Relaxed structures: R-3 Ba2BiSbO6(10-14) on F-43m CdSe(110)

1 cell of Ba2BiSbO6(10-14) on 2 of CdSe(110), with [1-210] along [001]; the film is strained by +1.2% and +0.7% in the plane and −0.7% along its normal. The learned potential PET-MAD placed the film on the substrate, for up to three pairs of terminations. DFT then relaxed up to 6 Å on each side of the interface, with the rest of the substrate held and the rest of the film rigid, and the same atoms of each slab alone.

The interface (12 Ba, 6 Bi, 22 Cd, 36 O, 6 Sb and 22 Se atoms), relaxed in r2SCAN+rVV10:
104
Lattice="0 6.1109 0 -8.6421 0 0 0 0 56" pbc="T T F"
Se -6.476 1.693 7.592
Se -2.155 1.693 7.592
Cd -8.637 0.479 8.324
Cd -4.316 0.479 8.324
Cd -6.477 3.071 9.816
Cd -2.156 3.071 9.816
Se -8.639 4.598 9.986
Se -4.318 4.598 9.986
Cd -8.637 0.041 12.143
Cd -4.316 0.041 12.143
Se -6.477 1.574 12.053
Se -2.156 1.574 12.053
Cd -6.482 3.055 14.248
Cd -2.16 3.055 14.248
Se -4.321 4.583 14.248
Se 0 4.583 14.248
Cd -4.321 0 16.409
Cd 0 0 16.409
Se -6.482 1.528 16.409
Se -2.16 1.528 16.409
Cd -6.482 3.055 18.569
Cd -2.16 3.055 18.569
Se -4.321 4.583 18.569
Se 0 4.583 18.569
Cd -4.321 0 20.73
Cd 0 0 20.73
Se -6.482 1.528 20.73
Se -2.16 1.528 20.73
Cd -6.482 3.055 22.89
Cd -2.16 3.055 22.89
Se -4.321 4.583 22.89
Se 0 4.583 22.89
Cd 0 0.027 25.029
Se -6.476 1.536 25.05
Se -2.169 1.533 25.047
Cd -4.324 6.11 25.041
Cd -6.505 3.053 27.22
Cd -2.142 3.061 27.208
Se -4.326 4.566 27.183
Se 0 4.601 27.179
Cd -4.315 0.228 29.104
Cd -0.009 0.063 29.261
Se -6.526 1.677 29.446
Se -2.122 1.688 29.433
O -4.273 5.525 31.161
O -0.033 5.21 31.325
Bi -4.28 3.69 32.089
Ba -6.415 0.414 32.417
Ba -2.181 0.468 32.438
O -1.985 3.555 32.549
Sb -8.63 3.675 32.494
O -6.635 3.731 32.578
O -8.569 1.85 33.182
O -4.215 4.938 33.904
O -4.439 1.747 33.996
O -0.057 4.593 34.206
Sb -4.32 0.343 35.34
O -2.309 0.554 35.348
Ba -6.353 3.418 35.293
Ba -2.231 3.401 35.32
O -6.319 0.105 35.383
Bi -8.631 0.347 35.414
O -4.078 4.968 36.6
O -8.437 2.215 36.785
O -4.516 1.641 36.898
O -0.222 5.003 37.084
Ba -6.484 0.4 38.346
Ba -2.183 0.401 38.323
O -2.003 3.166 38.312
Bi -4.332 3.456 38.334
Sb -0.011 3.457 38.334
O -6.66 3.748 38.354
O -8.436 1.913 39.587
O -4.153 5.27 39.771
O -0.232 4.697 39.885
O -4.58 1.948 40.07
O -6.361 0.11 41.299
Sb -4.368 0.402 41.321
Bi -0.048 0.401 41.321
O -2.376 0.693 41.34
Ba -6.54 3.457 41.309
Ba -2.199 3.455 41.332
O -4.152 4.968 42.573
O -8.511 2.215 42.758
O -4.59 1.641 42.871
O -0.295 5.003 43.057
Ba -6.734 0.384 44.342
Ba -2.167 0.386 44.331
O -2.07 3.222 44.32
Bi -4.399 3.354 44.302
Sb -0.062 3.476 44.332
O -6.697 3.705 44.291
O -4.488 1.34 45.54
O -8.562 2.074 45.679
O -0.197 5.034 45.664
O -4.317 4.522 46.574
O -6.41 0.012 47.164
O -2.403 0.25 47.155
Sb -4.414 0.28 47.176
Ba -6.552 3.135 47.353
Ba -2.208 3.052 47.352
Bi -0.083 5.977 47.58
O -4.463 1.75 48.382
O -0.092 4.126 48.414

The strained slab of R-3 Ba2BiSbO6(10-14) alone (12 Ba, 6 Bi, 36 O and 6 Sb atoms), relaxed in r2SCAN+rVV10:
60
Lattice="0 6.1109 0 -8.6421 0 0 0 0 30.24" pbc="T T F"
O -8.564 2.149 6.548
O -4.295 5.861 6.552
Bi -4.306 4.009 7.375
Ba -6.474 0.753 7.609
Ba -2.179 0.816 7.612
Sb -8.609 3.587 7.778
O -1.977 3.615 7.812
O -6.608 3.824 7.799
O -0.054 5.458 8.362
O -4.449 1.809 9.281
O -4.194 4.964 9.274
O -8.537 2.504 9.4
O -6.331 0.182 10.645
Sb -4.32 0.396 10.618
O -2.309 0.64 10.622
Ba -6.299 3.491 10.611
Ba -2.221 3.492 10.61
Bi -8.627 0.528 10.656
O -4.082 4.98 11.889
O -8.441 2.226 12.073
O -4.52 1.653 12.187
O -0.226 5.015 12.373
Ba -6.488 0.411 13.635
Ba -2.187 0.413 13.611
O -2.007 3.178 13.601
Bi -4.336 3.468 13.623
Sb -0.015 3.469 13.623
O -6.664 3.76 13.642
O -8.44 1.925 14.875
O -4.157 5.282 15.06
O -0.236 4.709 15.174
O -4.584 1.96 15.359
O -6.365 0.122 16.588
Sb -4.373 0.413 16.61
Bi -0.052 0.413 16.61
O -2.38 0.705 16.629
Ba -6.545 3.468 16.598
Ba -2.204 3.467 16.621
O -4.156 4.98 17.862
O -8.515 2.226 18.047
O -4.594 1.653 18.16
O -0.3 5.015 18.346
Ba -6.738 0.395 19.63
Ba -2.171 0.398 19.619
O -2.075 3.234 19.609
Bi -4.404 3.365 19.59
Sb -0.067 3.488 19.621
O -6.701 3.716 19.58
O -4.492 1.351 20.828
O -8.566 2.085 20.968
O -0.201 5.045 20.953
O -4.322 4.534 21.863
O -2.407 0.262 22.444
O -6.414 0.024 22.453
Sb -4.418 0.292 22.465
Ba -6.557 3.146 22.642
Ba -2.212 3.064 22.641
Bi -0.087 5.989 22.869
O -4.467 1.761 23.671
O -0.096 4.138 23.703

The interface (12 Ba, 6 Bi, 22 Cd, 36 O, 6 Sb and 22 Se atoms), relaxed in r2SCAN+rVV10:
104
Lattice="0 6.1109 0 -8.6421 0 0 0 0 53.76" pbc="T T F"
Se -6.476 1.693 6.548
Se -2.155 1.693 6.548
Cd -8.637 0.479 7.28
Cd -4.316 0.479 7.28
Cd -6.477 3.071 8.773
Cd -2.156 3.071 8.773
Se -8.639 4.598 8.943
Se -4.318 4.598 8.943
Se -6.477 1.574 11.01
Se -2.156 1.574 11.01
Cd -8.637 0.041 11.099
Cd -4.316 0.041 11.099
Cd -6.482 3.055 13.205
Cd -2.16 3.055 13.205
Se -4.321 4.583 13.205
Se 0 4.583 13.205
Cd -4.321 0 15.365
Cd 0 0 15.365
Se -6.482 1.528 15.365
Se -2.16 1.528 15.365
Cd -6.482 3.055 17.526
Cd -2.16 3.055 17.526
Se -4.321 4.583 17.526
Se 0 4.583 17.526
Cd -4.321 0 19.686
Cd 0 0 19.686
Se -6.482 1.528 19.686
Se -2.16 1.528 19.686
Cd -6.482 3.055 21.847
Cd -2.16 3.055 21.847
Se -4.321 4.583 21.847
Se 0 4.583 21.847
Cd -0.001 0.146 23.915
Se -6.398 1.509 23.985
Se -2.248 1.506 23.982
Cd -4.324 5.952 24.112
Se -0.003 4.483 25.866
Cd -6.452 3.059 26.124
Cd -2.2 3.064 26.115
Se -4.326 4.661 26.442
Cd -0.002 5.865 28.015
Cd -4.321 0.806 28.141
Se -6.775 1.612 28.297
Se -1.871 1.618 28.288
O -8.639 4.918 30.056
O -4.331 1.137 30.444
Bi -8.63 3.038 30.974
Ba -6.498 5.927 31.29
Ba -2.081 5.996 31.3
Sb -4.308 2.726 31.521
O -2.318 2.811 31.526
O -6.288 2.967 31.495
O -4.246 4.603 32.092
O -8.53 0.909 32.716
O -0.072 4.136 32.933
O -4.353 1.738 33.187
Sb -8.628 5.748 34.205
O -1.995 5.93 34.226
Ba -6.581 2.732 34.264
Ba -2.017 2.699 34.259
O -6.63 5.517 34.263
Bi -4.316 5.783 34.275
O -8.412 1.163 35.484
O -4.129 3.917 35.669
O -0.208 4.49 35.782
O -4.556 1.129 35.968
O -2.352 2.384 37.238
Sb -4.345 2.675 37.219
Bi -0.024 2.675 37.218
O -6.337 2.966 37.197
Ba -6.517 5.731 37.207
Ba -2.176 5.732 37.23
O -4.128 4.219 38.471
O -8.487 0.862 38.655
O -4.566 1.435 38.769
O -0.272 4.184 38.955
Ba -6.534 2.677 40.217
Ba -2.233 2.675 40.193
O -6.71 5.439 40.224
Bi -4.382 5.731 40.205
Sb -0.061 5.73 40.205
O -2.053 6.022 40.183
O -8.486 1.163 41.457
O -4.203 3.917 41.642
O -0.282 4.49 41.755
O -4.63 1.129 41.941
O -6.426 2.908 43.144
O -2.417 2.469 43.208
Bi -0.088 2.631 43.178
Sb -4.426 2.67 43.217
Ba -6.485 5.697 43.159
Ba -2.37 5.737 43.156
O -0.052 0.554 44.316
O -4.334 4.364 44.372
O -4.55 1.433 44.716
O -0.168 3.754 45.419
O -6.75 5.396 45.983
O -2.107 5.578 45.963
Sb -0.1 5.639 45.978
Ba -2.305 2.317 46.21
Ba -6.588 2.384 46.236
Bi -4.428 5.271 46.345
O -0.066 0.987 47.192
O -4.415 3.43 47.209

The strained slab of R-3 Ba2BiSbO6(10-14) alone (12 Ba, 6 Bi, 36 O and 6 Sb atoms), relaxed in r2SCAN+rVV10:
60
Lattice="0 6.1109 0 -8.6421 0 0 0 0 30.24" pbc="T T F"
O -4.338 1.347 6.634
O -8.639 5.002 6.644
Bi -8.628 3.16 7.494
Ba -2.11 0 7.64
Ba -6.465 6.054 7.61
Sb -4.313 2.785 7.865
O -2.307 2.845 7.889
O -6.309 2.994 7.861
O -4.255 4.666 8.426
O -8.516 0.891 9.127
O -4.358 1.736 9.514
O -0.07 4.067 9.456
Sb -8.627 5.757 10.619
O -1.999 5.943 10.618
Ba -6.565 2.731 10.676
Ba -2.046 2.691 10.679
O -6.623 5.525 10.684
Bi -4.324 5.798 10.665
O -8.418 1.181 11.892
O -4.134 3.935 12.076
O -0.213 4.508 12.19
O -4.561 1.146 12.376
O -2.357 2.401 13.645
Sb -4.35 2.692 13.626
Bi -0.029 2.693 13.626
O -6.342 2.983 13.604
Ba -6.522 5.748 13.614
Ba -2.181 5.75 13.638
O -4.133 4.236 14.878
O -8.492 0.879 15.063
O -4.571 1.452 15.177
O -0.277 4.202 15.362
Ba -6.539 2.694 16.624
Ba -2.238 2.693 16.601
O -6.715 5.456 16.632
Bi -4.387 5.748 16.613
Sb -0.066 5.748 16.613
O -2.058 6.039 16.591
O -8.491 1.181 17.865
O -4.208 3.935 18.05
O -0.287 4.508 18.163
O -4.635 1.146 18.349
O -2.422 2.487 19.616
Bi -0.093 2.649 19.586
Sb -4.431 2.687 19.625
O -6.431 2.925 19.552
Ba -6.49 5.715 19.566
Ba -2.375 5.754 19.563
O -0.058 0.572 20.724
O -4.339 4.382 20.78
O -4.555 1.45 21.123
O -0.173 3.772 21.826
O -6.755 5.413 22.39
O -2.112 5.596 22.37
Sb -0.105 5.656 22.386
Ba -2.31 2.334 22.617
Ba -6.594 2.402 22.644
Bi -4.433 5.288 22.753
O -0.071 1.004 23.6
O -4.42 3.447 23.617
